Relaxed structures: Fm-3m Ar(111) on R-3m SrNiF6(10-10)

4 cells of Ar(111) on 1 of SrNiF6(10-10), with [1-21] along [0001]; the film is strained by +4.1% and −3.8% in the plane and +0.1% along its normal. The learned potential PET-MAD placed the film on the substrate, for up to three pairs of terminations. DFT then relaxed up to 6 Å on each side of the interface, with the rest of the substrate held and the rest of the film rigid, and the same atoms of each slab alone.

The interface (Ar28F54Ni9Sr9), relaxed in r2SCAN+rVV10:
100
Lattice="6.6016 0 0 0 7.0419 0 0 0 53.76" pbc="T T F"
F 4.314 7.032 6.555
F 6.526 1.197 7.199
F 6.535 5.846 7.211
Ni 5.45 0 7.908
Sr 2.124 0 8.15
F 4.389 1.268 8.629
F 6.538 3.511 8.634
F 4.393 5.772 8.634
F 2.123 2.315 9.176
F 2.119 4.729 9.17
F 6.509 0.005 9.363
Ni 1.083 3.522 9.965
Sr 4.429 3.521 10.061
F 0.07 2.296 10.746
F 0.068 4.75 10.74
F 2.215 7.038 10.685
F 2.225 3.526 11.345
F 4.356 1.223 11.363
F 4.36 5.82 11.367
Ni 3.297 0 12.094
Sr 6.588 0 12.07
F 4.428 3.521 12.705
F 2.228 1.227 12.798
F 2.228 5.815 12.798
F 6.575 2.294 13.414
F 6.575 4.748 13.414
F 4.374 0 13.506
Sr 2.2 3.521 14.122
Ni 5.501 3.521 14.122
F 0.027 0 14.738
F 4.428 2.294 14.831
F 4.428 4.748 14.831
F 2.174 1.227 15.446
F 2.174 5.815 15.446
F 6.575 3.521 15.539
Ni 1.1 0 16.155
Sr 4.401 0 16.155
F 2.228 3.521 16.771
F 0.027 1.227 16.863
F 0.027 5.815 16.863
F 4.374 2.294 17.479
F 4.374 4.748 17.479
F 2.174 0 17.572
Sr 0 3.521 18.188
Ni 3.301 3.521 18.188
F 4.428 0 18.803
F 2.228 2.294 18.896
F 2.228 4.748 18.896
F 6.575 1.227 19.512
F 6.575 5.815 19.512
F 4.368 3.523 19.601
Ni 5.503 0 20.213
Sr 2.208 0 20.255
F 4.439 1.223 20.926
F 4.439 5.82 20.928
F 6.581 3.521 20.952
F 2.143 4.742 21.55
F 6.578 0 21.626
F 2.145 2.3 21.552
Ni 1.125 3.521 22.328
Sr 4.385 3.522 22.251
F 2.275 7.04 22.91
F 0.086 2.309 23.117
F 0.083 4.732 23.118
F 4.413 1.266 23.637
F 4.417 5.783 23.643
F 2.267 3.525 23.655
Sr 0.065 7.04 24.164
Ni 3.34 0.005 24.358
F 2.252 1.197 25.058
F 2.259 5.852 25.066
F 4.467 0.009 25.719
Ar 0.242 4.324 27.205
Ar 3.499 2.587 27.993
Ar 0.074 0.764 28.473
Ar 3.323 6.097 28.586
Ar 1.816 3.962 31.248
Ar 5.117 2.236 31.509
Ar 5.207 5.755 31.602
Ar 1.869 0.45 31.659
Ar 6.371 0.468 34.563
Ar 3.07 2.229 34.563
Ar 6.371 3.99 34.563
Ar 3.07 5.75 34.563
Ar 1.97 0.468 37.554
Ar 5.271 2.229 37.554
Ar 1.97 3.99 37.554
Ar 5.271 5.75 37.554
Ar 4.171 0.468 40.544
Ar 0.87 2.229 40.544
Ar 4.171 3.99 40.544
Ar 0.87 5.75 40.544
Ar 6.189 0.437 43.708
Ar 2.888 2.197 43.708
Ar 6.189 3.958 43.708
Ar 2.888 5.718 43.708
Ar 1.87 0.447 46.803
Ar 5.171 2.208 46.803
Ar 1.87 3.968 46.803
Ar 5.171 5.729 46.803

The strained slab of Fm-3m Ar(111) alone (Ar28), relaxed in r2SCAN+rVV10:
28
Lattice="6.6016 0 0 0 7.0419 0 0 0 33.6" pbc="T T F"
Ar 0.503 3.991 7.085
Ar 3.818 2.769 7.813
Ar 6.513 0.474 8.171
Ar 3.194 6.25 8.159
Ar 1.649 3.901 10.59
Ar 5.045 2.315 11.187
Ar 5.215 5.811 11.187
Ar 1.901 0.436 11.297
Ar 6.492 0.486 14.275
Ar 3.191 2.247 14.275
Ar 6.492 4.007 14.275
Ar 3.191 5.768 14.275
Ar 2.091 0.486 17.266
Ar 5.392 2.247 17.266
Ar 2.091 4.007 17.266
Ar 5.392 5.768 17.266
Ar 4.292 0.486 20.256
Ar 0.991 2.247 20.256
Ar 4.292 4.007 20.256
Ar 0.991 5.768 20.256
Ar 6.31 0.455 23.419
Ar 3.009 2.215 23.419
Ar 6.31 3.976 23.419
Ar 3.009 5.736 23.419
Ar 1.991 0.465 26.515
Ar 5.292 2.225 26.515
Ar 1.991 3.986 26.515
Ar 5.292 5.746 26.515
